Relaxed structures from a DFT study of HfCp2Cl2 adsorbed on bare α-MoO3(010)

They can include metastable forms and reference structures, such as a clean host or a free molecule. Learned potentials proposed many of the starting structures, and made any amorphous part.

A slab (C10Cl2H10HfMo18O54), relaxed in r2SCAN+rVV10 with the first 27 atoms held:
95
Lattice="11.0355 0 0 0 11.7096 0 0 0 27" pbc="T T F"
O 2.753 3.767 5
O 6.432 3.767 5
O 10.111 3.767 5
O 2.753 7.671 5
O 6.432 7.671 5
O 10.111 7.671 5
O 2.753 11.574 5
O 6.432 11.574 5
O 10.111 11.574 5
Mo 2.754 3.602 6.657
Mo 6.432 3.602 6.657
Mo 10.111 3.602 6.657
Mo 2.754 7.505 6.657
Mo 6.432 7.505 6.657
Mo 10.111 7.505 6.657
Mo 2.754 11.409 6.657
Mo 6.432 11.409 6.657
Mo 10.111 11.409 6.657
O 2.754 1.868 6.876
O 6.432 1.868 6.876
O 10.111 1.868 6.876
O 2.754 5.771 6.876
O 6.432 5.771 6.876
O 10.111 5.771 6.876
O 2.754 9.674 6.876
O 6.432 9.674 6.876
O 10.111 9.674 6.876
O 0.919 0 7.202
O 4.588 0.005 7.205
O 0.917 3.893 7.196
O 4.591 3.892 7.198
O 8.272 3.899 7.192
O 0.914 7.803 7.19
O 4.593 7.804 7.185
O 8.272 7.803 7.192
O 8.273 11.708 7.183
O 6.434 3.901 9.019
O 10.107 3.898 9.028
O 2.753 7.798 9.024
O 6.435 7.798 9.024
O 10.109 7.798 9.032
O 6.44 11.706 8.985
O 10.104 11.706 9.012
O 2.755 0.001 9.063
O 2.757 3.891 9.075
O 8.268 2.026 9.344
O 0.918 5.931 9.324
O 4.588 5.942 9.298
O 8.272 5.933 9.35
O 0.915 9.825 9.321
O 4.593 9.82 9.29
O 8.271 9.831 9.327
O 0.905 2.026 9.403
O 4.612 2.025 9.433
Mo 8.269 0.29 9.55
Mo 0.905 0.284 9.575
Mo 4.605 0.28 9.553
Mo 0.909 4.198 9.589
Mo 4.599 4.213 9.576
Mo 8.271 4.197 9.565
Mo 0.915 8.092 9.561
Mo 4.593 8.093 9.551
Mo 8.271 8.098 9.564
O 0.829 0.054 11.223
O 8.239 0.11 11.209
O 8.259 4.026 11.223
O 0.847 4.093 11.246
O 4.674 4.136 11.237
O 0.923 7.944 11.222
O 4.597 7.959 11.215
O 8.261 7.951 11.225
O 4.721 11.708 11.194
H 5.956 2.075 12.196
Cl 2.844 2.02 12.663
H 2.614 10.756 12.68
C 6.028 2.057 13.272
H 5.13 10.124 13.342
H 6.914 0.063 13.678
C 3.021 10.734 13.677
H 5.153 4.024 13.842
C 4.354 10.427 14.025
C 6.511 0.991 14.053
C 5.608 3.094 14.143
Hf 4.071 1.139 14.551
C 2.322 11.073 14.856
H 1.298 11.406 14.912
C 6.387 1.364 15.42
C 4.472 10.55 15.436
C 5.853 2.671 15.464
C 3.218 10.944 15.944
H 5.361 10.359 16.015
Cl 2.857 2.347 16.226
H 6.685 0.769 16.269
H 5.616 3.226 16.357
H 2.99 11.157 16.976

A slab (C10Cl2H10HfMo18O54), relaxed in r2SCAN+rVV10 with the first 27 atoms held:
95
Lattice="11.0355 0 0 0 11.7096 0 0 0 27" pbc="T T F"
O 2.753 3.767 5
O 6.432 3.767 5
O 10.111 3.767 5
O 2.753 7.671 5
O 6.432 7.671 5
O 10.111 7.671 5
O 2.753 11.574 5
O 6.432 11.574 5
O 10.111 11.574 5
Mo 2.754 3.602 6.657
Mo 6.432 3.602 6.657
Mo 10.111 3.602 6.657
Mo 2.754 7.505 6.657
Mo 6.432 7.505 6.657
Mo 10.111 7.505 6.657
Mo 2.754 11.409 6.657
Mo 6.432 11.409 6.657
Mo 10.111 11.409 6.657
O 2.754 1.868 6.876
O 6.432 1.868 6.876
O 10.111 1.868 6.876
O 2.754 5.771 6.876
O 6.432 5.771 6.876
O 10.111 5.771 6.876
O 2.754 9.674 6.876
O 6.432 9.674 6.876
O 10.111 9.674 6.876
O 0.919 0.005 7.205
O 4.59 0 7.201
O 0.917 3.892 7.198
O 4.59 3.894 7.196
O 8.271 3.899 7.192
O 0.914 7.804 7.186
O 4.594 7.804 7.19
O 8.271 7.803 7.192
O 8.271 11.708 7.185
O 6.436 3.899 9.029
O 10.11 3.9 9.02
O 2.755 7.798 9.024
O 6.434 7.799 9.032
O 10.108 7.798 9.023
O 6.439 11.707 9.012
O 10.105 11.707 8.992
O 2.753 0.002 9.057
O 2.75 3.892 9.076
O 8.275 2.026 9.344
O 0.919 5.942 9.299
O 4.59 5.932 9.325
O 8.272 5.934 9.35
O 0.915 9.82 9.289
O 4.593 9.827 9.323
O 8.273 9.832 9.327
O 0.898 2.026 9.436
O 4.602 2.028 9.395
Mo 8.274 0.29 9.55
Mo 0.914 8.094 9.55
Mo 0.906 0.28 9.556
Mo 4.602 0.287 9.572
Mo 0.908 4.214 9.577
Mo 4.599 4.199 9.588
Mo 8.272 4.197 9.565
Mo 4.592 8.094 9.562
Mo 8.272 8.098 9.563
O 4.672 0.065 11.221
O 8.297 0.11 11.209
O 8.286 4.026 11.223
O 0.83 4.138 11.238
O 4.66 4.091 11.245
O 4.585 7.944 11.222
O 0.909 7.96 11.214
O 8.282 7.951 11.224
O 0.81 11.708 11.198
H 10.612 2.084 12.188
Cl 2.646 2.051 12.711
H 3.064 10.84 12.827
C 10.501 2.043 13.259
H 0.533 10.117 13.316
H 9.674 0.011 13.601
C 2.591 10.804 13.794
H 0.254 4.027 13.895
C 10.03 0.945 14.004
C 1.25 10.448 14.051
C 10.855 3.076 14.162
Hf 1.407 1.168 14.59
C 3.193 11.17 15.017
H 4.197 11.543 15.145
C 10.09 1.299 15.381
C 1.03 10.565 15.449
C 10.579 2.621 15.467
H 0.11 10.34 15.965
C 2.228 11.01 16.042
H 9.778 0.684 16.211
Cl 2.543 2.438 16.274
H 10.765 3.166 16.378
H 2.377 11.233 17.087

A slab (C10Cl2H10HfMo18O54), relaxed in r2SCAN+rVV10 with the first 27 atoms held:
95
Lattice="11.0355 0 0 0 11.7096 0 0 0 27" pbc="T T F"
O 2.753 3.767 5
O 6.432 3.767 5
O 10.111 3.767 5
O 2.753 7.671 5
O 6.432 7.671 5
O 10.111 7.671 5
O 2.753 11.574 5
O 6.432 11.574 5
O 10.111 11.574 5
Mo 2.754 3.602 6.657
Mo 6.432 3.602 6.657
Mo 10.111 3.602 6.657
Mo 2.754 7.505 6.657
Mo 6.432 7.505 6.657
Mo 10.111 7.505 6.657
Mo 2.754 11.409 6.657
Mo 6.432 11.409 6.657
Mo 10.111 11.409 6.657
O 2.754 1.868 6.876
O 6.432 1.868 6.876
O 10.111 1.868 6.876
O 2.754 5.771 6.876
O 6.432 5.771 6.876
O 10.111 5.771 6.876
O 2.754 9.674 6.876
O 6.432 9.674 6.876
O 10.111 9.674 6.876
O 0.915 0.003 7.207
O 4.591 0 7.195
O 8.273 -0.001 7.195
O 0.915 3.89 7.198
O 4.591 3.895 7.194
O 8.273 3.895 7.192
O 0.915 7.808 7.186
O 4.594 7.806 7.19
O 8.271 7.805 7.19
O 2.756 0.002 9.03
O 10.108 0.001 9.031
O 6.433 3.898 9.017
O 2.756 7.797 9.02
O 6.432 7.798 9.027
O 10.109 7.797 9.019
O 6.431 11.707 9.011
O 2.756 3.895 9.061
O 10.108 3.895 9.052
O 0.915 5.939 9.269
O 4.591 5.935 9.312
O 8.274 5.934 9.314
O 0.915 9.817 9.308
O 4.592 9.826 9.323
O 8.272 9.825 9.322
O 0.914 2.033 9.446
O 4.598 2.03 9.397
O 8.267 2.029 9.394
Mo 0.914 8.089 9.546
Mo 0.914 0.287 9.569
Mo 4.596 0.289 9.568
Mo 8.267 0.288 9.567
Mo 0.914 4.215 9.576
Mo 4.601 4.204 9.576
Mo 8.266 4.203 9.574
Mo 4.592 8.094 9.555
Mo 8.272 8.094 9.555
O 0.916 0.003 11.21
O 4.627 0.063 11.218
O 8.23 0.063 11.217
O 4.666 4.102 11.236
O 8.212 4.095 11.235
O 0.903 4.179 11.239
O 0.914 7.925 11.209
O 4.585 7.934 11.217
O 8.28 7.935 11.216
Cl 2.744 2.167 12.832
Cl 10.119 2.096 12.854
H 2.253 11.018 13.417
H 0.676 5.056 13.508
H 10.619 10.989 13.54
C 0.251 11.293 14.329
C 1.653 11.308 14.265
Hf 0.925 2.015 14.393
C 0.77 4.542 14.451
H 2.97 4.409 14.722
H 9.69 4.135 14.999
C 1.98 4.198 15.092
C 10.738 4.052 15.239
C 2.147 0.134 15.483
C 10.897 0.113 15.588
H 3.186 0.289 15.729
H 9.882 0.244 15.932
C 1.038 0.419 16.311
C 1.668 3.466 16.258
C 0.249 3.382 16.353
H 2.379 3.06 16.962
H 10.726 2.9 17.139
H 1.082 0.824 17.309

A slab (C10Cl2H10HfMo18O54), relaxed in r2SCAN+rVV10 with the first 27 atoms held:
95
Lattice="11.0355 0 0 0 11.7096 0 0 0 27" pbc="T T F"
O 2.753 3.767 5
O 6.432 3.767 5
O 10.111 3.767 5
O 2.753 7.671 5
O 6.432 7.671 5
O 10.111 7.671 5
O 2.753 11.574 5
O 6.432 11.574 5
O 10.111 11.574 5
Mo 2.754 3.602 6.657
Mo 6.432 3.602 6.657
Mo 10.111 3.602 6.657
Mo 2.754 7.505 6.657
Mo 6.432 7.505 6.657
Mo 10.111 7.505 6.657
Mo 2.754 11.409 6.657
Mo 6.432 11.409 6.657
Mo 10.111 11.409 6.657
O 2.754 1.868 6.876
O 6.432 1.868 6.876
O 10.111 1.868 6.876
O 2.754 5.771 6.876
O 6.432 5.771 6.876
O 10.111 5.771 6.876
O 2.754 9.674 6.876
O 6.432 9.674 6.876
O 10.111 9.674 6.876
O 0.915 3.904 7.186
O 4.594 3.902 7.19
O 8.271 3.902 7.19
O 0.915 7.809 7.207
O 4.591 7.805 7.194
O 8.273 7.805 7.193
O 0.915 11.697 7.198
O 4.591 11.702 7.194
O 8.273 11.701 7.194
O 2.756 3.891 9.02
O 6.432 3.892 9.027
O 10.109 3.891 9.019
O 2.757 7.807 9.033
O 6.433 7.804 9.004
O 10.106 7.807 9.028
O 6.432 11.703 9.025
O 2.756 11.7 9.055
O 10.11 11.701 9.058
O 0.915 2.032 9.272
O 4.591 2.028 9.314
O 8.274 2.028 9.311
O 0.915 5.912 9.302
O 4.593 5.92 9.323
O 8.271 5.92 9.324
O 0.914 9.839 9.447
O 4.598 9.836 9.395
O 8.267 9.837 9.395
Mo 0.914 4.185 9.545
Mo 0.916 0.308 9.579
Mo 4.598 0.297 9.578
Mo 8.266 0.298 9.578
Mo 4.592 4.189 9.555
Mo 8.272 4.189 9.555
Mo 0.913 8.092 9.564
Mo 4.598 8.094 9.566
Mo 8.267 8.095 9.565
O 4.642 0.195 11.24
O 8.219 0.197 11.239
O 0.918 0.271 11.243
O 0.914 4.023 11.208
O 4.585 4.027 11.216
O 8.28 4.025 11.216
O 0.904 7.803 11.203
O 4.648 7.868 11.216
O 8.22 7.87 11.215
Cl 2.755 9.854 12.838
Cl 10.124 9.879 12.848
H 2.315 0.976 13.503
H 10.679 1.012 13.456
H 1.02 6.941 13.491
C 0.26 0.707 14.286
C 1.663 0.686 14.31
C 0.973 7.454 14.437
Hf 0.927 9.982 14.39
H 9.825 7.681 14.769
H 3.117 7.768 14.928
C 10.833 7.847 15.113
C 2.081 7.893 15.198
C 10.824 0.181 15.518
C 2.075 0.146 15.557
H 9.788 0.052 15.794
H 3.096 11.698 15.87
C 0.171 8.558 16.273
C 1.594 8.582 16.327
C 0.913 11.577 16.312
H 10.533 8.991 16.995
H 2.194 9.037 17.1
H 0.889 11.172 17.311

A slab (C10Cl2H10HfMo18O54), relaxed in r2SCAN+rVV10 with the first 27 atoms held:
95
Lattice="11.0355 0 0 0 11.7096 0 0 0 27" pbc="T T F"
O 2.753 3.767 5
O 6.432 3.767 5
O 10.111 3.767 5
O 2.753 7.671 5
O 6.432 7.671 5
O 10.111 7.671 5
O 2.753 11.574 5
O 6.432 11.574 5
O 10.111 11.574 5
Mo 2.754 3.602 6.657
Mo 6.432 3.602 6.657
Mo 10.111 3.602 6.657
Mo 2.754 7.505 6.657
Mo 6.432 7.505 6.657
Mo 10.111 7.505 6.657
Mo 2.754 11.409 6.657
Mo 6.432 11.409 6.657
Mo 10.111 11.409 6.657
O 2.754 1.868 6.876
O 6.432 1.868 6.876
O 10.111 1.868 6.876
O 2.754 5.771 6.876
O 6.432 5.771 6.876
O 10.111 5.771 6.876
O 2.754 9.674 6.876
O 6.432 9.674 6.876
O 10.111 9.674 6.876
O 4.584 -0.001 7.194
O 0.917 3.857 7.204
O 4.591 3.894 7.197
O 8.27 3.901 7.189
O 0.912 7.774 7.198
O 4.593 7.802 7.186
O 8.275 7.805 7.2
O 0.916 11.664 7.246
O 8.279 11.702 7.181
O 6.433 3.893 9.032
O 10.104 3.886 9.009
O 2.756 7.783 9.021
O 6.43 7.794 9.024
O 6.436 11.702 8.968
O 2.755 3.877 9.069
O 10.115 7.796 9.073
O 2.757 11.694 9.072
O 10.105 11.68 9.06
O 8.282 2.019 9.315
O 0.911 5.785 9.293
O 4.591 5.921 9.339
O 8.274 5.924 9.338
O 4.591 9.819 9.305
O 0.897 1.893 9.403
O 4.604 2.019 9.395
O 0.936 9.694 9.399
O 8.261 9.83 9.369
Mo 4.61 0.278 9.565
Mo 8.256 0.286 9.562
Mo 0.905 3.636 9.586
Mo 4.593 4.188 9.591
Mo 8.272 4.189 9.554
Mo 0.922 7.511 9.584
Mo 4.592 8.089 9.557
Mo 8.268 8.092 9.583
Mo 0.912 11.433 9.57
O 4.767 0.033 11.204
O 8.149 0.165 11.219
O 0.818 3.885 11.231
O 8.287 4.011 11.213
O 4.629 4.062 11.249
O 0.993 7.605 11.246
O 8.204 7.9 11.234
O 4.576 7.952 11.221
O 0.895 11.625 11.257
H 9.786 2.116 12.258
Cl 2.572 1.613 12.582
Cl 10.293 9.956 12.63
H 1.913 8.775 13.103
H 3.801 10.684 13.085
C 10.095 1.803 13.243
Hf 0.84 0.017 13.549
H 8.694 0.14 13.697
H 0.717 3.205 13.708
C 3.048 10.534 13.841
C 2.062 9.536 13.851
C 9.5 0.778 14.015
C 0.081 2.396 14.02
C 1.245 9.735 14.996
C 2.85 11.362 14.979
H 3.434 0.523 15.232
C 10.195 0.686 15.234
C 0.168 1.698 15.238
H 0.384 9.143 15.264
C 1.759 10.84 15.707
H 0.857 1.914 16.039
H 9.98 11.702 16.031
H 1.372 11.231 16.634
